Relaxed surfaces of CrRuB4 (Pmma)

Miller indices refer to the conventional cell with roughly a = 7.2 Å, b = 2.9 Å, c = 4.9 Å. A slab's termination, or an adsorbate's site, needn't be the most stable one. Unless it was free, the lattice is the bulk crystal's, which may come from another functional.

A (001) slab (24 B, 6 Cr and 6 Ru atoms), relaxed in r2SCAN:
36
Lattice="2.8293 0 0 0 7.2053 0 0 0 27.5698" pbc="T T F"
B 1.415 0.414 7.425
B 1.415 3.188 7.425
Ru 1.415 5.404 7.376
B 0 3.911 7.951
B 0 6.897 7.951
Cr 0 1.801 8.091
B 0 0.299 9.654
B 0 3.304 9.654
Cr 0 5.404 9.661
Ru 1.415 1.801 10.472
B 1.415 3.994 10.48
B 1.415 6.814 10.48
B 1.415 0.386 12.156
B 1.415 3.217 12.156
Ru 1.415 5.404 12.157
Cr 0 1.801 12.97
B 0 3.921 12.976
B 0 6.887 12.976
B 0 0.318 14.594
B 0 3.284 14.594
Cr 0 5.404 14.599
Ru 1.415 1.801 15.413
B 1.415 3.989 15.414
B 1.415 6.819 15.414
B 1.415 0.391 17.09
B 1.415 3.212 17.09
Ru 1.415 5.404 17.098
Cr 0 1.801 17.909
B 0 3.901 17.916
B 0 6.907 17.916
Cr 0 5.404 19.479
B 0 0.308 19.619
B 0 3.294 19.619
B 1.415 4.017 20.145
B 1.415 6.791 20.145
Ru 1.415 1.801 20.194

A (011) slab (40 B, 10 Cr and 10 Ru atoms), relaxed in r2SCAN:
60
Lattice="5.6902 0 0 0 7.2053 0 0 0 25.0735" pbc="T T F"
B 3.566 0.348 7.406
B 0.731 0.37 7.424
B 0.731 3.232 7.424
B 3.566 3.255 7.406
Ru 0.722 5.404 7.37
Cr 3.574 5.404 7.383
B 4.98 3.928 7.906
B 4.98 6.88 7.906
B 2.172 3.983 7.976
B 2.172 6.825 7.976
Ru 2.158 1.801 8.076
Cr 4.991 1.801 8.07
B 4.993 0.364 9.643
B 4.993 3.239 9.643
B 2.17 0.302 9.69
B 2.17 3.301 9.69
Cr 2.167 5.404 9.684
Ru 5.003 5.404 9.685
Ru 0.74 1.801 10.483
Cr 3.592 1.801 10.459
B 3.582 3.925 10.484
B 0.754 3.988 10.504
B 0.754 6.82 10.504
B 3.582 6.883 10.484
B 0.767 0.321 12.135
B 3.588 0.385 12.113
B 3.588 3.217 12.113
B 0.767 3.282 12.135
Cr 0.76 5.404 12.142
Ru 3.596 5.404 12.131
Cr 2.179 1.801 12.931
Ru 5.033 1.801 12.942
B 2.173 3.923 12.939
B 2.173 6.884 12.939
B 5.042 3.988 12.96
B 5.042 6.82 12.96
B 5.048 0.322 14.589
B 2.186 0.386 14.569
B 2.186 3.217 14.569
B 5.048 3.28 14.589
Ru 2.199 5.404 14.59
Cr 5.038 5.404 14.615
Cr 0.773 1.801 15.39
Ru 3.627 1.801 15.388
B 0.769 3.905 15.384
B 3.637 3.967 15.43
B 3.637 6.841 15.43
B 0.769 6.903 15.384
Ru 0.782 5.404 16.998
Cr 3.639 5.404 17.004
B 0.768 0.38 17.098
B 0.768 3.222 17.098
B 3.65 0.325 17.167
B 3.65 3.278 17.167
B 2.209 3.973 17.649
B 2.209 6.835 17.649
Ru 2.217 1.801 17.704
Cr 5.056 1.801 17.69
B 5.063 3.95 17.667
B 5.063 6.858 17.667

A (013) slab (64 B, 16 Cr and 16 Ru atoms), relaxed in r2SCAN:
96
Lattice="7.2053 0 0 0 9.8194 0 0 0 25.7872" pbc="T T F"
B 0.325 7.827 7.26
B 3.278 7.827 7.26
B 3.978 9.322 7.279
B 6.83 9.322 7.279
Cr 5.404 7.89 7.359
Ru 1.801 9.284 7.353
B 0.308 0.427 8.535
B 3.294 0.427 8.535
B 3.92 6.859 8.454
B 6.888 6.859 8.454
Cr 5.404 0.359 8.648
Cr 1.801 6.94 8.621
B 3.995 1.93 8.84
B 6.813 1.93 8.84
Ru 1.801 1.955 8.776
Ru 5.404 5.337 8.763
B 0.354 5.366 8.83
B 3.249 5.366 8.83
B 0.371 7.725 9.986
B 3.232 7.725 9.986
Ru 5.404 7.761 10.017
Cr 1.801 9.345 9.99
B 3.905 9.383 10.005
B 6.903 9.383 10.005
B 0.332 2.839 10.086
B 3.271 2.839 10.086
Cr 5.404 2.793 10.083
B 4.001 4.422 10.087
B 6.807 4.422 10.087
Ru 1.801 4.467 10.081
B 0.392 0.348 11.444
B 3.211 0.348 11.444
Ru 5.404 0.352 11.445
Cr 1.801 1.994 11.475
B 3.913 1.984 11.476
B 6.895 1.984 11.476
B 0.309 5.278 11.504
B 3.293 5.278 11.504
Cr 5.404 5.28 11.489
Ru 1.801 6.904 11.453
B 3.988 6.914 11.469
B 6.82 6.914 11.469
B 0.384 2.815 12.888
B 3.219 2.815 12.888
Ru 5.404 2.809 12.885
Cr 1.801 4.444 12.888
B 3.927 4.448 12.892
B 6.881 4.448 12.892
B 0.325 7.707 12.895
B 3.278 7.707 12.895
Cr 5.404 7.712 12.899
Ru 1.801 9.346 12.902
B 3.987 9.341 12.899
B 6.821 9.341 12.899
Cr 5.404 0.342 14.312
B 0.311 0.353 14.311
B 3.292 0.353 14.311
Ru 1.801 1.984 14.343
B 3.995 1.988 14.343
B 6.813 1.988 14.343
B 0.385 5.242 14.318
B 3.217 5.242 14.318
Ru 5.404 5.251 14.334
Cr 1.801 6.876 14.298
B 3.912 6.878 14.284
B 6.896 6.878 14.284
B 0.399 7.733 15.7
B 3.204 7.733 15.7
Ru 5.404 7.688 15.706
B 3.935 9.316 15.701
B 6.873 9.316 15.701
Cr 1.801 9.363 15.704
B 0.303 2.773 15.782
B 3.3 2.773 15.782
Cr 5.404 2.811 15.797
Ru 1.801 4.394 15.77
B 3.973 4.431 15.801
B 6.835 4.431 15.801
B 0.392 0.406 16.947
B 3.211 0.406 16.947
Ru 5.404 0.381 17.011
Ru 1.801 6.819 17.024
B 3.957 6.79 16.957
B 6.851 6.79 16.957
Cr 1.801 1.978 17.139
Cr 5.404 5.215 17.166
B 3.911 1.91 17.252
B 6.897 1.91 17.252
B 0.317 5.296 17.333
B 3.285 5.296 17.333
Ru 5.404 2.871 18.434
Cr 1.801 4.266 18.428
B 0.375 2.834 18.508
B 3.227 2.834 18.508
B 3.928 4.328 18.527
B 6.88 4.328 18.527

A (111) slab (40 B, 10 Cr and 10 Ru atoms), relaxed in r2SCAN with the first 22 atoms held:
60
Lattice="5.6902 0 0 1.4068 7.612 0 0 0 26.0309" pbc="T T F"
B 3.579 1.999 10.901
B 0.759 2.056 10.936
B 2.174 5.669 11.301
B 4.994 5.735 11.308
B 6.45 4.739 11.85
B 3.579 4.805 11.857
B 3.587 0.806 12.222
B 0.767 0.863 12.257
Cr 3.584 6.811 12.544
Ru 6.442 6.809 12.551
Cr 0.762 2.871 12.938
Ru 3.594 2.873 12.931
B 2.172 1.208 13.225
B 5.043 1.265 13.26
B 3.587 4.944 13.632
B 6.457 4.877 13.624
B 5.043 3.947 14.174
B 2.172 4.013 14.181
B 2.18 0.014 14.546
B 5.051 0.071 14.58
Cr 2.177 6.02 14.867
Ru 5.035 6.017 14.875
B 3.594 2.227 7.736
B 0.736 2.276 7.695
Ru 2.124 0.762 8.006
Cr 5.039 0.769 8.012
B 2.123 6.592 8.072
B 2.187 2.848 8.412
B 4.997 2.808 8.424
Cr 3.546 4.395 8.421
Ru 6.43 4.374 8.383
B 6.352 6.491 8.942
B 3.604 6.453 9.002
B 4.986 5.595 9.49
B 2.166 5.507 9.554
B 2.184 1.639 9.924
B 4.996 1.621 9.865
Cr 5.001 7.597 10.213
Ru 2.155 7.597 10.261
Cr 2.174 3.663 10.584
Ru 4.997 3.668 10.595
Ru 2.193 2.083 15.255
Cr 5.03 2.088 15.287
B 0.762 0.406 15.545
B 3.632 0.445 15.614
B 2.169 4.17 15.939
B 5.036 4.124 15.95
B 0.709 3.239 16.485
B 3.669 3.199 16.541
B 2.164 6.832 16.977
Ru 3.612 5.285 17.112
B 5.042 6.891 17.07
Cr 6.495 5.232 17.161
Ru 0.803 1.345 17.509
Cr 3.6 1.364 17.545
B 6.455 7.497 17.663
B 3.594 7.361 17.754
B 1.135 3.401 18.163
B 2.978 3.59 18.17
B 2.189 2.28 18.743
